Relaxed structures from a DFT study of the 90° Shockley partial in Ge (Fd-3m)

They can include metastable forms and reference structures, such as a clean host or a free molecule. Learned potentials proposed many of the starting structures, and made any amorphous part.

A clean dipole's atoms and cell (Ge288), relaxed in r2SCAN:
288
Lattice="19.6782 -19.7375 0.0104 21.9969 19.7375 -0.0297 0 0 8.0304" pbc="T T T"
Ge 20.505 -16.856 0.015
Ge 22.786 -16.018 0.013
Ge 15.736 -13.564 0.012
Ge 22.696 -13.56 0.009
Ge 18.055 -12.736 0.014
Ge 24.975 -12.693 0.007
Ge 11.009 -10.297 0.016
Ge 18.023 -10.269 0.01
Ge 24.948 -10.251 0.003
Ge 20.345 -9.45 0.008
Ge 20.376 -6.987 0.008
Ge 27.27 -6.994 -0.005
Ge 15.733 -6.159 0.002
Ge 22.7 -6.163 0.004
Ge 29.577 -6.192 0.017
Ge 8.613 -6.144 0.009
Ge 15.835 -3.69 0.003
Ge 22.806 -3.702 0.004
Ge 29.611 -3.747 0.025
Ge 3.829 -2.877 0.021
Ge 18.208 -2.879 0.002
Ge 25.138 -2.878 -0.005
Ge 18.523 -0.426 0.009
Ge 1.128 0.415 0.031
Ge 20.857 0.418 -0.011
Ge 35.527 2.819 0.004
Ge 7.673 2.917 -0.005
Ge 21.153 2.87 0.001
Ge 14.358 3.019 0.016
Ge 30.622 3.584 0.038
Ge 23.501 3.701 -0.001
Ge 37.828 3.707 -0.004
Ge 16.661 3.765 0.003
Ge 30.651 6.087 0.014
Ge 16.722 6.201 0.006
Ge 23.61 6.163 -0.001
Ge 33 6.934 -0.011
Ge 19.027 7.006 -0.002
Ge 25.952 6.974 0.001
Ge 25.983 9.443 -0.003
Ge 12.159 9.457 -0.014
Ge 19.048 9.454 0.001
Ge 14.459 10.254 0.023
Ge 21.351 10.281 -0.007
Ge 28.316 10.259 0.009
Ge 21.315 12.739 -0.009
Ge 28.29 12.738 -0.005
Ge 16.72 13.506 -0.016
Ge 23.62 13.564 -0.011
Ge 23.523 16.024 -0.013
Ge 18.895 16.834 -0.016
Ge 3.494 -0.414 0.082
Ge 7.951 0.449 0.072
Ge 14.433 12.687 0.056
Ge 31.922 -2.986 0.153
Ge 13.926 0.641 0.274
Ge 32.484 -0.644 0.681
Ge 11.606 0.649 1.304
Ge 34.794 -0.632 1.723
Ge 11.044 3.001 1.841
Ge 12.199 -6.083 1.943
Ge 12.235 -3.578 1.875
Ge 24.342 0.406 1.937
Ge 8.717 7.067 1.937
Ge 17.048 -16.854 2.022
Ge 19.341 -16.014 2.024
Ge 19.236 -13.557 2.018
Ge 26.125 -13.527 1.999
Ge 14.506 -12.795 2.018
Ge 21.538 -12.731 2.015
Ge 14.503 -10.298 2.011
Ge 21.504 -10.274 2.012
Ge 28.378 -10.249 1.982
Ge 16.842 -9.463 2.02
Ge 30.691 -9.495 2.002
Ge 9.84 -9.438 2.025
Ge 23.807 -9.439 2.012
Ge 30.684 -7.076 2.009
Ge 16.876 -6.983 2.022
Ge 23.835 -6.987 2.011
Ge 9.845 -6.927 2.012
Ge 19.222 -6.17 2.018
Ge 26.145 -6.169 2.003
Ge 5.034 -3.689 2.034
Ge 19.329 -3.702 2.021
Ge 26.237 -3.716 2.005
Ge 35.222 -3.021 2.009
Ge 21.678 -2.875 2.009
Ge 28.55 -2.912 2.042
Ge 7.356 -2.827 2.043
Ge 14.68 -2.817 1.987
Ge 28.808 -0.45 1.96
Ge 21.969 -0.42 1.99
Ge 17.493 0.424 2.038
Ge 39.368 0.419 1.986
Ge 4.265 2.886 2.014
Ge 17.72 2.881 2.015
Ge 24.659 2.859 1.994
Ge 34.174 3.53 2
Ge 27.054 3.644 1.989
Ge 20.042 3.705 2.01
Ge 6.509 3.768 1.98
Ge 13.273 3.898 1.997
Ge 27.13 6.126 1.996
Ge 34.161 6.052 1.993
Ge 20.146 6.163 2.006
Ge 13.3 6.303 2.01
Ge 29.492 6.92 2.038
Ge 15.609 7.035 2.014
Ge 22.466 6.994 2.005
Ge 29.508 9.425 2.014
Ge 15.612 9.462 2.025
Ge 22.5 9.456 2.004
Ge 17.904 10.28 2.008
Ge 24.822 10.279 2.002
Ge 17.865 12.724 2.006
Ge 24.795 12.747 2
Ge 20.153 13.555 2
Ge 27.116 13.58 2.003
Ge 20.052 16.005 1.991
Ge 22.33 16.846 1.992
Ge 22.017 19.309 2.002
Ge 32.971 -6.282 2.102
Ge 15.179 -0.385 2.085
Ge 4.669 0.434 2.088
Ge 31.713 2.761 2.114
Ge 32.957 -3.858 2.161
Ge 7.084 -0.356 2.196
Ge 31.102 0.353 2.415
Ge 11.742 -0.357 3.608
Ge 35.76 0.351 3.826
Ge 11.131 -2.766 3.91
Ge 38.175 -0.439 3.935
Ge 27.665 0.381 3.938
Ge 9.887 3.854 3.861
Ge 9.873 6.277 3.921
Ge 20.514 -16.851 4.031
Ge 22.792 -16.01 4.032
Ge 15.728 -13.584 4.021
Ge 22.692 -13.559 4.023
Ge 18.049 -12.751 4.023
Ge 24.979 -12.728 4.017
Ge 11.008 -10.304 4.028
Ge 18.023 -10.284 4.021
Ge 24.94 -10.284 4.015
Ge 20.344 -9.46 4.019
Ge 27.232 -9.466 3.998
Ge 13.336 -9.429 4.009
Ge 20.378 -6.998 4.019
Ge 27.235 -7.039 4.009
Ge 13.352 -6.924 3.986
Ge 29.545 -6.308 4.013
Ge 22.698 -6.167 4.017
Ge 8.683 -6.056 4.031
Ge 15.715 -6.131 4.027
Ge 29.571 -3.902 4.026
Ge 36.335 -3.773 4.043
Ge 22.802 -3.709 4.013
Ge 15.79 -3.649 4.034
Ge 8.671 -3.534 4.024
Ge 3.8 -2.888 4.031
Ge 18.185 -2.864 4.029
Ge 25.124 -2.885 4.008
Ge 3.476 -0.424 4.037
Ge 25.351 -0.428 3.984
Ge 1.149 0.424 4.011
Ge 20.875 0.416 4.033
Ge 28.164 2.812 4.036
Ge 35.488 2.822 3.98
Ge 14.294 2.908 3.981
Ge 21.166 2.871 4.014
Ge 7.622 3.016 4.014
Ge 16.607 3.711 4.018
Ge 23.516 3.698 4.003
Ge 37.81 3.684 3.989
Ge 16.699 6.165 4.02
Ge 23.623 6.166 4.006
Ge 32.999 6.923 4.011
Ge 19.009 6.983 4.012
Ge 25.968 6.979 4.001
Ge 12.161 7.072 4.014
Ge 19.037 9.435 4.011
Ge 12.153 9.49 4.021
Ge 26.002 9.459 4.004
Ge 14.467 10.244 4.041
Ge 21.34 10.27 4.012
Ge 28.341 10.294 4.013
Ge 21.306 12.727 4.008
Ge 28.338 12.791 4.005
Ge 16.719 13.522 4.024
Ge 23.608 13.553 4.005
Ge 23.503 16.01 3.999
Ge 18.901 16.847 3.998
Ge 18.502 -0.41 4.086
Ge 14.036 0.446 4.063
Ge 30.61 3.573 4.149
Ge 30.645 6.079 4.08
Ge 14.449 12.666 4.076
Ge 31.8 -3.006 4.182
Ge 8.05 0.627 4.3
Ge 31.238 -0.653 4.719
Ge 10.36 0.64 5.342
Ge 28.918 -0.646 5.748
Ge 39.35 0.409 5.941
Ge 10.922 2.982 5.87
Ge 17.018 -16.864 6.032
Ge 19.321 -16.029 6.036
Ge 19.224 -13.568 6.035
Ge 26.124 -13.511 6.039
Ge 14.554 -12.742 6.028
Ge 21.529 -12.743 6.033
Ge 14.528 -10.263 6.014
Ge 21.493 -10.286 6.03
Ge 28.385 -10.259 6
Ge 23.797 -9.458 6.022
Ge 30.685 -9.462 6.037
Ge 9.838 -9.445 6.037
Ge 16.861 -9.447 6.026
Ge 16.892 -6.978 6.023
Ge 23.817 -7.011 6.025
Ge 30.68 -7.041 6.045
Ge 9.845 -6.939 6.034
Ge 19.234 -6.167 6.025
Ge 26.123 -6.205 6.017
Ge 12.193 -6.091 6.01
Ge 26.183 -3.769 6.02
Ge 5.016 -3.711 6.028
Ge 19.343 -3.706 6.024
Ge 12.222 -3.588 5.985
Ge 28.486 -3.024 6.007
Ge 21.691 -2.874 6.022
Ge 35.171 -2.922 6.028
Ge 7.318 -2.823 6.02
Ge 34.894 -0.453 5.951
Ge 21.987 -0.422 6.034
Ge 24.321 0.422 6.014
Ge 4.271 2.899 6.028
Ge 17.706 2.873 6.028
Ge 24.636 2.875 6.022
Ge 13.233 3.742 5.998
Ge 20.038 3.698 6.019
Ge 27.009 3.685 6.021
Ge 34.315 3.664 6.025
Ge 6.521 3.792 6.043
Ge 34.231 6.14 6.014
Ge 13.267 6.188 6.006
Ge 20.144 6.159 6.02
Ge 27.111 6.155 6.021
Ge 8.733 7.046 5.956
Ge 15.574 6.989 6.028
Ge 22.468 6.983 6.015
Ge 15.594 9.429 6.045
Ge 22.499 9.446 6.016
Ge 29.498 9.451 6.029
Ge 17.896 10.247 6.02
Ge 24.822 10.265 6.014
Ge 17.869 12.689 6.016
Ge 24.79 12.732 6.01
Ge 20.148 13.555 6.014
Ge 27.108 13.56 6.011
Ge 20.058 16.013 6.01
Ge 22.339 16.851 6.008
Ge 22.038 19.318 5.982
Ge 32.978 -6.268 6.088
Ge 32.954 -3.846 6.142
Ge 14.634 -2.815 6.068
Ge 6.804 -0.385 6.129
Ge 4.501 0.432 6.068
Ge 17.322 0.429 6.095
Ge 31.992 2.798 6.138
Ge 29.466 6.962 6.053
Ge 14.895 -0.347 6.202
Ge 32.615 0.385 6.433
Ge 10.229 -0.39 7.62
Ge 10.852 -2.803 7.916
Ge 27.949 0.342 7.85
Ge 36.04 0.381 7.924
Ge 9.89 3.841 7.911
Ge 13.346 -9.455 8.024
Ge 27.25 -9.434 8.008
Ge 13.379 -6.966 8.001
Ge 36.323 -3.797 8.011
Ge 8.529 -3.668 8.028
Ge 25.522 -0.433 7.958
Ge 38.343 -0.436 7.986
Ge 28.21 2.81 7.986
Ge 9.866 6.263 7.965
Ge 12.165 7.037 8.008

A clean dipole's atoms and cell (Ge288), relaxed in r2SCAN:
288
Lattice="19.6666 -19.7399 -0.006 21.9507 19.7399 -0.0039 0 0 8.0304" pbc="T T T"
Ge 24.106 -13.558 0.04
Ge 19.498 -12.735 0.039
Ge 26.372 -12.689 0.028
Ge 12.456 -10.281 0.036
Ge 14.796 -9.447 0
Ge 32.078 6.051 0.047
Ge 27.414 9.458 -0.002
Ge 29.754 10.291 0.033
Ge 15.837 12.699 0.033
Ge 22.711 12.747 0.04
Ge 18.104 13.569 0.043
Ge 25.023 13.568 0.05
Ge 21.937 -16.855 0.103
Ge 17.29 -16.018 0.095
Ge 17.187 -13.557 0.05
Ge 7.799 -6.944 0.057
Ge 10.132 -6.04 0.051
Ge 10.12 -3.517 0.073
Ge 33.17 -3.017 0.11
Ge 5.275 -2.868 0.117
Ge 36.935 2.879 0.11
Ge 9.04 3.028 0.116
Ge 32.09 3.528 0.068
Ge 4.54 3.729 0.102
Ge 34.41 6.955 0.052
Ge 18.003 16.022 0.1
Ge 24.919 16.029 0.096
Ge 20.272 16.866 0.106
Ge 39.626 -0.412 0.198
Ge 2.584 0.424 0.205
Ge 4.939 -0.408 0.271
Ge 37.271 0.419 0.266
Ge 32.724 -0.639 0.544
Ge 9.486 0.65 0.549
Ge 30.347 -0.657 1.486
Ge 11.862 0.667 1.491
Ge 16.448 -0.414 1.762
Ge 23.401 -0.404 1.822
Ge 18.808 0.414 1.824
Ge 25.762 0.425 1.759
Ge 29.776 -10.225 1.934
Ge 32.088 -7.09 1.929
Ge 25.23 -6.987 1.938
Ge 20.666 -6.161 1.94
Ge 27.531 -6.183 1.914
Ge 20.777 -3.699 1.897
Ge 27.589 -3.744 1.873
Ge 13.73 -3.628 1.898
Ge 29.902 -3.038 1.858
Ge 16.133 -2.863 1.891
Ge 23.11 -2.856 1.885
Ge 19.1 2.867 1.887
Ge 26.076 2.874 1.888
Ge 12.307 3.049 1.863
Ge 28.48 3.639 1.894
Ge 21.433 3.71 1.897
Ge 14.62 3.754 1.875
Ge 14.679 6.194 1.917
Ge 21.543 6.172 1.94
Ge 16.98 6.998 1.94
Ge 10.121 7.101 1.935
Ge 12.433 10.236 1.94
Ge 22.957 -12.73 2.041
Ge 15.972 -10.27 2.012
Ge 22.919 -10.275 1.993
Ge 18.302 -9.453 1.996
Ge 11.289 -9.421 2.045
Ge 25.209 -9.432 1.98
Ge 18.336 -6.987 1.952
Ge 11.304 -6.911 2.046
Ge 34.359 -6.246 2.04
Ge 13.664 -6.114 1.959
Ge 28.546 6.124 1.956
Ge 7.851 6.256 2.047
Ge 30.905 6.922 2.042
Ge 23.874 6.998 1.951
Ge 17 9.443 1.983
Ge 30.92 9.432 2.042
Ge 23.908 9.464 1.996
Ge 19.291 10.286 1.995
Ge 26.237 10.281 2.01
Ge 19.253 12.742 2.044
Ge 18.481 -16.847 2.111
Ge 20.772 -16.017 2.102
Ge 13.672 -13.585 2.069
Ge 20.664 -13.561 2.053
Ge 15.997 -12.744 2.052
Ge 6.587 -6.144 2.07
Ge 34.299 -3.814 2.105
Ge 6.507 -3.669 2.111
Ge 36.521 -2.885 2.113
Ge 8.826 -2.767 2.121
Ge 33.384 2.778 2.115
Ge 5.688 2.896 2.121
Ge 35.703 3.68 2.103
Ge 7.91 3.825 2.112
Ge 26.212 12.755 2.051
Ge 21.546 13.572 2.054
Ge 21.437 16.029 2.104
Ge 23.728 16.858 2.112
Ge 1.471 -0.417 2.206
Ge 40.74 0.429 2.198
Ge 36.161 -0.433 2.297
Ge 6.049 0.445 2.302
Ge 8.43 -0.324 2.487
Ge 33.78 0.335 2.481
Ge 12.928 -0.311 3.574
Ge 29.281 0.321 3.57
Ge 26.882 -0.415 3.741
Ge 15.327 0.425 3.745
Ge 19.928 -0.418 3.837
Ge 22.281 0.429 3.836
Ge 28.63 -9.443 3.944
Ge 28.632 -7.024 3.926
Ge 30.947 -6.323 3.925
Ge 24.117 -6.145 3.94
Ge 30.951 -3.921 3.891
Ge 17.283 -3.698 3.904
Ge 24.221 -3.686 3.896
Ge 19.643 -2.872 3.901
Ge 26.539 -2.86 3.872
Ge 12.559 -2.76 3.898
Ge 29.65 2.771 3.893
Ge 15.67 2.871 3.874
Ge 22.566 2.883 3.9
Ge 17.989 3.697 3.898
Ge 24.927 3.708 3.902
Ge 11.258 3.932 3.896
Ge 18.092 6.156 3.942
Ge 11.262 6.334 3.931
Ge 13.578 7.035 3.93
Ge 13.58 9.454 3.949
Ge 26.372 -12.689 4.043
Ge 19.464 -10.273 4.009
Ge 26.34 -10.255 3.992
Ge 14.796 -9.447 4.015
Ge 21.775 -9.445 3.996
Ge 14.826 -6.963 3.971
Ge 21.807 -6.985 3.953
Ge 17.18 -6.164 3.954
Ge 25.03 6.175 3.953
Ge 20.403 6.996 3.953
Ge 27.384 6.974 3.968
Ge 20.434 9.456 3.997
Ge 27.414 9.458 4.013
Ge 15.87 10.265 3.996
Ge 22.745 10.285 4.009
Ge 29.754 10.291 4.049
Ge 15.837 12.699 4.047
Ge 21.937 -16.855 4.118
Ge 17.29 -16.018 4.11
Ge 17.186 -13.557 4.066
Ge 24.106 -13.558 4.055
Ge 19.498 -12.735 4.054
Ge 12.456 -10.281 4.052
Ge 7.799 -6.944 4.072
Ge 10.132 -6.04 4.066
Ge 10.12 -3.517 4.088
Ge 33.17 -3.018 4.125
Ge 5.275 -2.868 4.132
Ge 36.935 2.879 4.125
Ge 9.039 3.029 4.131
Ge 32.09 3.528 4.083
Ge 4.54 3.729 4.117
Ge 32.078 6.051 4.062
Ge 34.41 6.955 4.067
Ge 22.711 12.746 4.055
Ge 18.104 13.569 4.058
Ge 25.023 13.568 4.065
Ge 18.003 16.022 4.116
Ge 24.919 16.029 4.111
Ge 20.272 16.866 4.121
Ge 39.626 -0.412 4.213
Ge 2.584 0.424 4.22
Ge 4.939 -0.408 4.286
Ge 37.271 0.419 4.281
Ge 32.725 -0.64 4.56
Ge 9.486 0.652 4.566
Ge 30.348 -0.656 5.503
Ge 11.862 0.667 5.507
Ge 16.447 -0.414 5.777
Ge 23.401 -0.404 5.837
Ge 18.808 0.414 5.839
Ge 25.762 0.425 5.774
Ge 29.776 -10.225 5.949
Ge 32.088 -7.09 5.944
Ge 27.53 -6.183 5.929
Ge 20.777 -3.699 5.913
Ge 27.589 -3.743 5.888
Ge 13.73 -3.628 5.913
Ge 29.902 -3.038 5.874
Ge 16.133 -2.863 5.906
Ge 23.11 -2.856 5.9
Ge 19.1 2.867 5.902
Ge 26.077 2.874 5.903
Ge 12.307 3.049 5.878
Ge 28.48 3.639 5.909
Ge 21.433 3.71 5.912
Ge 14.62 3.755 5.891
Ge 14.679 6.194 5.933
Ge 15.973 -10.27 6.027
Ge 22.918 -10.275 6.009
Ge 18.302 -9.453 6.011
Ge 25.209 -9.432 5.995
Ge 18.336 -6.987 5.967
Ge 25.23 -6.987 5.953
Ge 20.666 -6.161 5.956
Ge 13.663 -6.113 5.974
Ge 28.546 6.124 5.971
Ge 21.543 6.172 5.956
Ge 16.98 6.998 5.955
Ge 23.874 6.998 5.966
Ge 10.121 7.101 5.951
Ge 17 9.443 5.998
Ge 23.907 9.464 6.011
Ge 12.433 10.236 5.954
Ge 19.291 10.286 6.01
Ge 26.237 10.281 6.025
Ge 18.481 -16.847 6.127
Ge 20.772 -16.017 6.117
Ge 13.672 -13.585 6.084
Ge 20.664 -13.561 6.068
Ge 15.997 -12.744 6.067
Ge 22.957 -12.73 6.056
Ge 11.289 -9.421 6.06
Ge 11.304 -6.911 6.062
Ge 34.359 -6.246 6.055
Ge 6.587 -6.145 6.086
Ge 34.299 -3.814 6.12
Ge 6.506 -3.67 6.126
Ge 36.521 -2.885 6.128
Ge 8.826 -2.768 6.136
Ge 33.384 2.779 6.13
Ge 5.688 2.896 6.136
Ge 35.703 3.68 6.118
Ge 7.91 3.825 6.127
Ge 7.85 6.257 6.062
Ge 30.905 6.921 6.057
Ge 30.92 9.432 6.057
Ge 19.253 12.742 6.059
Ge 26.212 12.755 6.066
Ge 21.546 13.572 6.069
Ge 21.437 16.029 6.12
Ge 23.728 16.858 6.128
Ge 1.471 -0.417 6.221
Ge 40.739 0.429 6.213
Ge 36.161 -0.433 6.313
Ge 6.049 0.444 6.317
Ge 8.429 -0.325 6.502
Ge 33.781 0.336 6.497
Ge 12.929 -0.311 7.589
Ge 29.28 0.322 7.585
Ge 26.881 -0.414 7.757
Ge 15.328 0.425 7.76
Ge 28.632 -7.024 7.941
Ge 30.947 -6.323 7.94
Ge 30.952 -3.922 7.906
Ge 17.283 -3.697 7.92
Ge 24.221 -3.686 7.912
Ge 19.643 -2.872 7.916
Ge 26.539 -2.86 7.887
Ge 12.559 -2.761 7.913
Ge 19.928 -0.418 7.853
Ge 22.281 0.429 7.851
Ge 29.65 2.772 7.908
Ge 15.671 2.871 7.89
Ge 22.566 2.883 7.915
Ge 17.989 3.697 7.913
Ge 24.927 3.708 7.917
Ge 11.258 3.932 7.911
Ge 11.262 6.334 7.946
Ge 13.578 7.035 7.945
Ge 19.464 -10.274 8.024
Ge 26.34 -10.255 8.007
Ge 21.775 -9.445 8.011
Ge 28.63 -9.443 7.959
Ge 14.826 -6.963 7.987
Ge 21.807 -6.985 7.968
Ge 17.18 -6.164 7.969
Ge 24.117 -6.145 7.955
Ge 18.092 6.156 7.958
Ge 25.03 6.175 7.968
Ge 20.403 6.996 7.968
Ge 27.384 6.974 7.984
Ge 13.58 9.454 7.964
Ge 20.434 9.456 8.013
Ge 15.87 10.265 8.011
Ge 22.745 10.285 8.024

A clean dipole's atoms and cell (Ge288), relaxed in r2SCAN:
288
Lattice="19.6664 -19.74 -0.006 21.9508 19.74 -0.0039 0 0 8.0304" pbc="T T T"
Ge 24.676 -13.563 0.042
Ge 20.068 -12.74 0.041
Ge 26.942 -12.694 0.03
Ge 13.026 -10.286 0.039
Ge 20.034 -10.279 -0.004
Ge 15.366 -9.452 0.002
Ge 32.648 6.046 0.05
Ge 27.984 9.453 0
Ge 23.315 10.28 -0.004
Ge 30.323 10.287 0.036
Ge 16.407 12.695 0.035
Ge 23.281 12.742 0.042
Ge 18.674 13.564 0.045
Ge 22.507 -16.86 0.105
Ge 17.86 -16.023 0.097
Ge 17.756 -13.562 0.053
Ge 13.029 -12.79 0.058
Ge 8.369 -6.949 0.06
Ge 10.702 -6.045 0.054
Ge 10.69 -3.522 0.075
Ge 33.74 -3.022 0.112
Ge 5.845 -2.874 0.119
Ge 37.505 2.874 0.112
Ge 9.61 3.024 0.118
Ge 32.66 3.523 0.07
Ge 5.11 3.724 0.104
Ge 25.593 13.563 0.052
Ge 18.573 16.017 0.103
Ge 25.489 16.025 0.098
Ge 20.842 16.861 0.108
Ge 40.196 -0.417 0.2
Ge 3.154 0.419 0.207
Ge 5.509 -0.413 0.273
Ge 37.841 0.414 0.268
Ge 33.294 -0.644 0.546
Ge 10.057 0.646 0.551
Ge 30.917 -0.662 1.489
Ge 12.433 0.663 1.493
Ge 17.018 -0.419 1.765
Ge 23.971 -0.409 1.824
Ge 19.378 0.409 1.826
Ge 26.332 0.42 1.761
Ge 32.658 -7.095 1.932
Ge 25.8 -6.992 1.94
Ge 21.236 -6.166 1.943
Ge 28.101 -6.188 1.916
Ge 21.347 -3.704 1.9
Ge 28.159 -3.748 1.875
Ge 14.3 -3.633 1.901
Ge 30.472 -3.043 1.861
Ge 16.703 -2.868 1.893
Ge 23.68 -2.861 1.888
Ge 19.67 2.862 1.889
Ge 26.646 2.869 1.89
Ge 12.877 3.044 1.865
Ge 29.05 3.634 1.896
Ge 15.191 3.75 1.878
Ge 22.003 3.705 1.899
Ge 15.249 6.189 1.92
Ge 22.113 6.167 1.943
Ge 17.55 6.993 1.943
Ge 10.691 7.096 1.938
Ge 10.68 9.51 1.943
Ge 13.003 10.231 1.942
Ge 23.527 -12.735 2.043
Ge 16.543 -10.275 2.014
Ge 23.489 -10.28 1.996
Ge 18.872 -9.458 1.998
Ge 11.859 -9.426 2.047
Ge 25.779 -9.437 1.982
Ge 18.906 -6.993 1.954
Ge 11.874 -6.916 2.049
Ge 14.234 -6.119 1.962
Ge 29.116 6.12 1.958
Ge 8.421 6.252 2.049
Ge 31.475 6.917 2.044
Ge 24.443 6.993 1.953
Ge 17.57 9.438 1.986
Ge 31.49 9.427 2.044
Ge 24.477 9.459 1.999
Ge 19.861 10.281 1.998
Ge 26.807 10.276 2.012
Ge 19.823 12.737 2.046
Ge 15.263 13.489 2.048
Ge 19.051 -16.852 2.114
Ge 21.342 -16.022 2.104
Ge 14.242 -13.59 2.071
Ge 21.234 -13.566 2.055
Ge 16.567 -12.749 2.054
Ge 7.157 -6.15 2.073
Ge 34.869 -3.819 2.107
Ge 7.077 -3.674 2.113
Ge 37.091 -2.89 2.115
Ge 9.396 -2.772 2.123
Ge 33.954 2.773 2.118
Ge 6.258 2.891 2.123
Ge 36.273 3.675 2.105
Ge 8.48 3.82 2.114
Ge 26.782 12.75 2.054
Ge 22.116 13.567 2.056
Ge 22.007 16.024 2.107
Ge 24.298 16.853 2.115
Ge 19.359 -19.316 2.204
Ge 2.041 -0.423 2.209
Ge 36.731 -0.438 2.3
Ge 6.62 0.44 2.304
Ge 9 -0.329 2.489
Ge 34.35 0.33 2.484
Ge 13.498 -0.315 3.576
Ge 29.851 0.316 3.572
Ge 27.452 -0.42 3.744
Ge 15.897 0.421 3.747
Ge 20.498 -0.423 3.84
Ge 22.851 0.424 3.838
Ge 29.2 -9.448 3.946
Ge 29.202 -7.029 3.928
Ge 31.517 -6.328 3.927
Ge 24.687 -6.15 3.943
Ge 31.521 -3.926 3.893
Ge 17.853 -3.703 3.907
Ge 24.791 -3.691 3.899
Ge 20.214 -2.877 3.903
Ge 27.109 -2.865 3.874
Ge 13.129 -2.766 3.9
Ge 30.22 2.766 3.895
Ge 16.24 2.866 3.877
Ge 23.136 2.879 3.903
Ge 18.559 3.692 3.9
Ge 25.497 3.704 3.904
Ge 11.828 3.927 3.898
Ge 18.662 6.151 3.945
Ge 11.833 6.329 3.933
Ge 14.148 7.03 3.932
Ge 26.942 -12.694 4.045
Ge 20.034 -10.279 4.011
Ge 26.91 -10.26 3.994
Ge 15.366 -9.452 4.017
Ge 22.345 -9.45 3.998
Ge 15.396 -6.968 3.974
Ge 22.377 -6.99 3.955
Ge 17.75 -6.169 3.956
Ge 25.6 6.17 3.955
Ge 20.973 6.991 3.956
Ge 27.954 6.969 3.971
Ge 14.15 9.449 3.951
Ge 21.004 9.451 4
Ge 27.984 9.453 4.015
Ge 16.44 10.261 3.998
Ge 23.315 10.28 4.012
Ge 16.407 12.695 4.05
Ge 22.507 -16.86 4.12
Ge 17.86 -16.023 4.113
Ge 17.756 -13.562 4.068
Ge 24.676 -13.563 4.057
Ge 13.029 -12.79 4.073
Ge 20.068 -12.74 4.056
Ge 13.026 -10.286 4.054
Ge 8.37 -6.949 4.075
Ge 10.702 -6.045 4.069
Ge 10.69 -3.522 4.09
Ge 33.74 -3.023 4.127
Ge 5.845 -2.873 4.134
Ge 37.505 2.874 4.127
Ge 9.61 3.024 4.133
Ge 32.66 3.523 4.085
Ge 5.11 3.724 4.12
Ge 32.648 6.046 4.065
Ge 30.324 10.286 4.051
Ge 23.281 12.742 4.057
Ge 18.674 13.564 4.06
Ge 25.593 13.563 4.067
Ge 18.573 16.017 4.118
Ge 25.489 16.025 4.114
Ge 20.842 16.861 4.123
Ge 40.196 -0.417 4.215
Ge 3.154 0.419 4.222
Ge 5.51 -0.413 4.288
Ge 37.841 0.414 4.283
Ge 33.294 -0.645 4.563
Ge 10.055 0.646 4.568
Ge 30.917 -0.661 5.505
Ge 12.431 0.662 5.51
Ge 17.018 -0.419 5.779
Ge 23.971 -0.409 5.839
Ge 19.378 0.409 5.841
Ge 26.332 0.42 5.776
Ge 32.658 -7.095 5.947
Ge 28.1 -6.188 5.931
Ge 21.347 -3.704 5.915
Ge 28.159 -3.748 5.89
Ge 14.3 -3.633 5.916
Ge 30.472 -3.043 5.876
Ge 16.703 -2.868 5.908
Ge 23.68 -2.861 5.903
Ge 19.67 2.862 5.904
Ge 26.646 2.869 5.905
Ge 12.878 3.043 5.88
Ge 29.05 3.634 5.911
Ge 15.191 3.75 5.893
Ge 22.003 3.705 5.915
Ge 15.249 6.189 5.935
Ge 16.543 -10.275 6.029
Ge 23.489 -10.28 6.011
Ge 18.872 -9.458 6.014
Ge 25.779 -9.437 5.997
Ge 18.906 -6.992 5.969
Ge 25.8 -6.992 5.955
Ge 21.236 -6.166 5.958
Ge 14.234 -6.119 5.977
Ge 29.116 6.12 5.974
Ge 22.113 6.167 5.958
Ge 17.55 6.993 5.958
Ge 24.443 6.993 5.968
Ge 10.691 7.096 5.953
Ge 17.57 9.438 6.001
Ge 10.68 9.51 5.958
Ge 24.477 9.459 6.014
Ge 13.003 10.231 5.957
Ge 19.861 10.281 6.013
Ge 26.807 10.276 6.028
Ge 19.051 -16.852 6.129
Ge 21.342 -16.022 6.119
Ge 14.242 -13.59 6.087
Ge 21.234 -13.566 6.07
Ge 16.567 -12.749 6.07
Ge 23.527 -12.735 6.058
Ge 11.859 -9.426 6.063
Ge 11.874 -6.916 6.064
Ge 7.157 -6.15 6.088
Ge 34.869 -3.819 6.123
Ge 7.077 -3.674 6.128
Ge 37.091 -2.889 6.13
Ge 9.396 -2.773 6.138
Ge 33.954 2.774 6.133
Ge 6.258 2.891 6.138
Ge 36.273 3.675 6.121
Ge 8.48 3.82 6.129
Ge 8.421 6.252 6.065
Ge 31.475 6.917 6.06
Ge 31.49 9.427 6.06
Ge 19.823 12.737 6.061
Ge 26.782 12.75 6.069
Ge 15.263 13.489 6.063
Ge 22.116 13.567 6.071
Ge 22.007 16.024 6.122
Ge 24.298 16.853 6.13
Ge 19.359 -19.316 6.22
Ge 2.041 -0.422 6.224
Ge 36.731 -0.438 6.315
Ge 6.619 0.439 6.319
Ge 8.999 -0.33 6.505
Ge 34.351 0.331 6.498
Ge 13.499 -0.316 7.591
Ge 29.851 0.317 7.588
Ge 27.451 -0.419 7.759
Ge 15.898 0.42 7.762
Ge 29.202 -7.029 7.943
Ge 31.517 -6.328 7.943
Ge 31.521 -3.926 7.909
Ge 17.853 -3.703 7.922
Ge 24.791 -3.691 7.914
Ge 20.213 -2.878 7.919
Ge 27.109 -2.865 7.889
Ge 13.129 -2.766 7.915
Ge 20.498 -0.423 7.855
Ge 22.851 0.424 7.854
Ge 30.22 2.767 7.911
Ge 16.241 2.866 7.892
Ge 23.136 2.878 7.918
Ge 18.559 3.692 7.916
Ge 25.497 3.703 7.92
Ge 11.828 3.927 7.913
Ge 11.833 6.329 7.948
Ge 14.148 7.03 7.947
Ge 26.91 -10.26 8.009
Ge 22.345 -9.45 8.013
Ge 29.2 -9.448 7.962
Ge 15.396 -6.968 7.989
Ge 22.377 -6.99 7.97
Ge 17.75 -6.169 7.972
Ge 24.687 -6.15 7.958
Ge 18.662 6.151 7.96
Ge 25.6 6.17 7.97
Ge 20.973 6.991 7.971
Ge 27.954 6.969 7.986
Ge 14.15 9.449 7.967
Ge 21.004 9.451 8.015
Ge 16.44 10.261 8.013

The stacking fault alone (Ge12), relaxed in r2SCAN:
{"group": "R-3m", "cell": {"a": 4.015, "c": 59.129}, "sites": [["Ge", "6c", 0, 0, 0.0624], ["Ge", "6c", 0, 0, 0.1039], ["Ge", "6c", 0, 0, 0.1737], ["Ge", "6c", 0, 0, 0.2155], ["Ge", "6c", 0, 0, 0.3403], ["Ge", "6c", 0, 0, 0.3818]]}
